Relaxed point defects in NbTe3 (Cmcm)

Each is one defect in a periodic cell, named by the atoms that it adds and removes. Nearby atoms may have rearranged, and its site needn't be the most stable one. Unless it was free, the lattice is the bulk crystal's, which may come from another functional.

One Te vacancy (Nb12Te35), relaxed in r2SCAN+rVV10:
47
Lattice="-10.9129 0 0 -5.4565 -6.7696 -8.7095 21.8259 0 17.4191" pbc="T T T"
Te -10.913 -5.694 -6.535
Te -7.223 -5.692 -6.392
Te -3.69 -5.692 -6.392
Te -9.018 -4.707 -3.733
Te -1.895 -4.707 -3.733
Nb -10.913 -3.208 -2.162
Nb -7.392 -3.056 -2.127
Nb -3.521 -3.056 -2.127
Te -5.456 -4.708 -0.882
Te -1.808 -4.725 -0.56
Te 1.808 -4.725 -0.56
Te -7.273 -1.98 0.606
Te -3.64 -1.98 0.606
Te 0 -2.014 0.578
Te -3.641 -5.687 2.138
Te 3.641 -5.687 2.138
Nb 5.456 -3.559 2.14
Te 0 -5.683 2.167
Nb -1.827 -3.558 2.188
Nb 1.827 -3.558 2.188
Te -3.645 -2.014 3.795
Te 0 -2.035 3.805
Te 3.645 -2.014 3.795
Te 1.825 -4.78 4.915
Te 9.088 -4.78 4.915
Te 5.456 -4.746 4.87
Nb 0 -3.25 6.525
Nb 3.64 -3.218 6.508
Nb 7.273 -3.218 6.508
Te -1.812 -1.101 6.521
Te 1.812 -1.101 6.521
Te 5.456 -1.08 6.511
Te 9.085 -4.763 8.132
Te 12.741 -4.763 8.132
Te 5.456 -4.718 8.112
Te 3.625 -2.03 9.24
Te 7.288 -2.03 9.24
Te 10.913 -2.046 9.251
Nb 16.369 -3.589 10.821
Nb 9.09 -3.576 10.877
Nb 12.736 -3.576 10.877
Te 7.206 -2.165 12.524
Te 14.62 -2.165 12.524
Te 10.913 -2.073 12.484
Te 16.369 -1.018 15.248
Te 9.144 -0.997 15.293
Te 12.682 -0.997 15.293

One Nb vacancy (Nb11Te36), relaxed in r2SCAN+rVV10:
47
Lattice="-10.9129 0 0 -5.4565 -6.7696 -8.7095 21.8259 0 17.4191" pbc="T T T"
Te -10.913 -5.745 -6.532
Te -7.127 -5.528 -6.532
Te -3.786 -5.528 -6.532
Te -9.102 -4.841 -3.795
Te -1.811 -4.841 -3.795
Te -5.456 -4.928 -3.68
Nb -10.913 -3.275 -2.226
Nb -7.247 -3.315 -2.182
Nb -3.665 -3.315 -2.182
Te -5.456 -4.828 -0.561
Te -1.811 -4.77 -0.573
Te 1.811 -4.77 -0.573
Te -7.284 -2.041 0.537
Te -3.629 -2.041 0.537
Te 0 -2.035 0.512
Te 0 -5.682 2.177
Te 3.647 -5.652 2.177
Te 7.266 -5.652 2.177
Nb -1.795 -3.546 2.177
Nb 1.795 -3.546 2.177
Nb 5.456 -3.493 2.177
Te -3.629 -2.041 3.818
Te 0 -2.035 3.843
Te 3.629 -2.041 3.818
Te 1.811 -4.77 4.927
Te 5.456 -4.828 4.916
Te 9.102 -4.77 4.927
Nb 3.665 -3.315 6.536
Nb 7.247 -3.315 6.536
Te 5.456 -1.166 6.52
Nb 0 -3.275 6.581
Te 1.875 -1.15 6.802
Te 9.038 -1.15 6.802
Te 5.456 -4.928 8.035
Te 9.102 -4.841 8.15
Te 12.724 -4.841 8.15
Te 3.544 -2.019 9.162
Te 7.368 -2.019 9.162
Te 10.913 -2.103 9.309
Nb 9.077 -3.635 10.887
Nb 12.749 -3.635 10.887
Te 10.913 -2.103 12.465
Te 7.368 -2.019 12.611
Te 14.457 -2.019 12.611
Te 9.038 -1.15 14.972
Te 12.788 -1.15 14.972
Te 16.369 -1.166 15.253
